Relaxed point defects in S12CO2 (R-3m)

Each is one defect in a periodic cell, named by the atoms that it adds and removes. Nearby atoms may have rearranged, and its site needn't be the most stable one. Unless it was free, the lattice is the bulk crystal's, which may come from another functional.

P in place of one S atom (C4O8PS47, charge -1), loosely relaxed in r2SCAN+rVV10:
60
Lattice="0 0 -12.0091 -10.3362 5.9676 -4.003 10.3362 5.9676 -4.003" pbc="T T T"
S -2.062 10.732 -18.898
O 5.13 8.926 -16.876
P -6.883 5.964 -15.993
S 3.288 5.978 -16
S 7.047 5.981 -16.012
S -1.65 8.82 -16.001
S 1.648 8.828 -16.009
S -8.173 4.75 -14.904
S -2.071 4.762 -14.885
S 2.07 4.766 -14.87
S 0.005 8.372 -14.866
C 5.194 3.039 -13.96
S -5.192 6.485 -13.227
S 5.162 6.575 -13.143
O 5.255 3.08 -12.793
S -6.83 6.067 -12.056
S -1.652 2.871 -12.005
S 1.661 2.924 -11.987
S -3.542 6.075 -12.017
S 3.51 6.107 -12.02
S 6.805 6.107 -12.001
S -1.892 8.938 -12.011
S 1.869 8.962 -12
O -0.046 6.009 -11.177
S 0.02 2.445 -10.877
S -7.213 7.734 -10.933
S -3.132 7.739 -10.894
S 3.054 7.738 -10.855
C -0.057 5.955 -10.009
S 3.06 4.198 -9.164
S -7.221 4.209 -9.098
S -3.153 4.188 -9.117
S 7.232 4.177 -9.149
S 0.006 9.469 -9.143
O -0.069 5.9 -8.84
S -1.903 3.002 -7.998
S 1.868 2.969 -8.031
S 3.501 5.84 -8.002
S 6.8 5.837 -8.01
S -6.844 5.868 -7.955
S -3.556 5.861 -7.998
S 1.638 9 -8.017
S -1.672 9.06 -8.013
O 0.001 0 -7.178
O 5.238 8.871 -7.204
S 5.152 5.361 -6.88
S -3.094 1.787 -6.847
S -5.199 5.454 -6.791
C -0.002 0.001 -6.008
C 5.179 8.904 -6.036
S 0.013 3.57 -5.15
S -8.135 7.202 -5.105
S -2.072 7.175 -5.145
S 2.07 7.173 -5.139
O -0.005 0.003 -4.839
S -1.638 3.109 -4.014
S 1.646 3.105 -3.993
S -3.293 5.973 -4.006
O 5.145 3.009 -3.119
S -2.067 1.217 -1.137

P in place of one S atom (C4O8PS47, charge +1), loosely relaxed in r2SCAN+rVV10:
60
Lattice="0 0 -12.0091 -10.3362 5.9676 -4.003 10.3362 5.9676 -4.003" pbc="T T T"
C 5.135 8.96 -17.949
O -5.254 8.86 -16.823
S -1.661 8.837 -16.009
S 1.636 8.805 -15.961
O 0.009 11.92 -15.186
S 2.068 4.741 -14.872
S -2.098 4.774 -14.911
S -0.034 8.361 -14.852
S 8.348 4.842 -14.834
S -8.276 4.926 -14.498
C 0.01 11.923 -14.016
S -5.195 6.639 -13.16
S 3.095 10.145 -13.217
S 5.17 6.505 -13.143
O -5.122 2.971 -12.78
O 0.013 11.925 -12.846
S -1.51 2.803 -12.06
S -3.531 6.152 -12.054
S 1.883 8.939 -12.08
S -6.83 6.144 -12.014
S 3.526 6.074 -11.995
S 6.829 6.085 -12.005
S -1.857 8.99 -11.96
S 1.784 2.458 -11.82
O -0.018 5.895 -11.184
S -3.105 7.778 -10.87
S 3.093 7.767 -10.908
S 0.024 2.187 -10.834
C -0.007 6.013 -10.02
S -3.049 4.191 -9.176
S 0.154 9.881 -9.187
S 3.071 4.192 -9.134
S 7.278 4.216 -9.125
O 0.006 6.136 -8.856
S 1.921 9.571 -8.081
S -1.852 2.975 -8.031
S 1.844 3.011 -7.985
S -6.799 5.81 -8.049
S -3.496 5.839 -8.033
S 3.506 5.87 -8.028
S 6.81 5.878 -8.019
S -1.303 9.215 -7.929
O -5.117 8.943 -7.149
O 5.049 8.987 -7.108
S -3.082 1.791 -6.889
S 3.064 1.815 -6.851
S -5.145 5.339 -6.921
S 5.156 5.41 -6.893
C -5.185 8.903 -5.982
S -8.304 6.94 -5.248
S -0.01 3.56 -5.137
S -2.066 7.182 -5.15
S 2.045 7.157 -5.109
P -7.141 5.543 -4.177
S -1.671 3.107 -4.023
S 1.627 3.083 -3.991
S 3.283 5.944 -4
S 7.111 5.942 -4.041
S -3.311 5.98 -4.043
S -2.043 1.186 -1.197

P in place of one S atom (C4O8PS47, atomic moments summing to 0.5 μB), relaxed in r2SCAN+rVV10:
60
Lattice="0 0 -12.0091 -10.3362 5.9676 -4.003 10.3362 5.9676 -4.003" pbc="T T T"
C -5.153 8.955 -17.993
O -5.184 8.94 -16.823
S -1.642 8.838 -16.017
S 1.649 8.81 -15.993
S 2.063 4.74 -14.857
S -2.081 4.77 -14.89
S 8.257 4.805 -14.869
S -0.007 8.371 -14.863
S -8.195 4.833 -14.747
C -5.161 2.98 -13.969
S 5.154 6.532 -13.141
S -5.165 6.593 -13.143
O -5.125 2.983 -12.8
S -1.559 2.811 -12.063
S -6.806 6.121 -12.001
S -3.503 6.121 -12.022
S 3.5 6.092 -12.008
S 6.803 6.097 -11.997
S -1.86 8.987 -11.992
S 1.876 8.959 -12.046
S 1.746 2.674 -11.917
O -0.019 5.877 -11.171
O -10.327 5.969 -11.184
S 0.037 2.241 -10.893
S -3.082 7.774 -10.875
S 3.071 7.759 -10.883
C -10.323 5.967 -10.014
C -0.011 5.979 -10.006
S -7.229 4.178 -9.182
S -3.052 4.188 -9.167
S 3.062 4.19 -9.142
S 7.245 4.2 -9.137
S 0.072 9.669 -9.108
O -10.319 5.965 -8.844
O -0.004 6.082 -8.84
S -1.864 2.969 -8.019
S 1.86 2.995 -7.983
S -6.786 5.829 -8.044
S -3.489 5.836 -8.024
S 3.493 5.862 -8.024
S 6.8 5.868 -8.023
S -1.571 9.133 -7.986
S 1.719 9.206 -7.994
O -5.119 8.971 -7.153
O 5.143 8.943 -7.132
S -3.093 1.791 -6.871
S 3.105 1.81 -6.858
S -5.144 5.372 -6.896
S 5.148 5.398 -6.897
S -8.155 7.077 -5.215
S 8.264 7.147 -5.193
S -2.07 7.188 -5.152
S -0.007 3.561 -5.144
S 2.072 7.156 -5.122
S -1.669 3.115 -4.024
S 1.625 3.089 -3.988
P -6.888 5.875 -4.037
S 3.28 5.942 -3.985
S -3.289 5.983 -4.02
S 7.038 5.978 -4.024
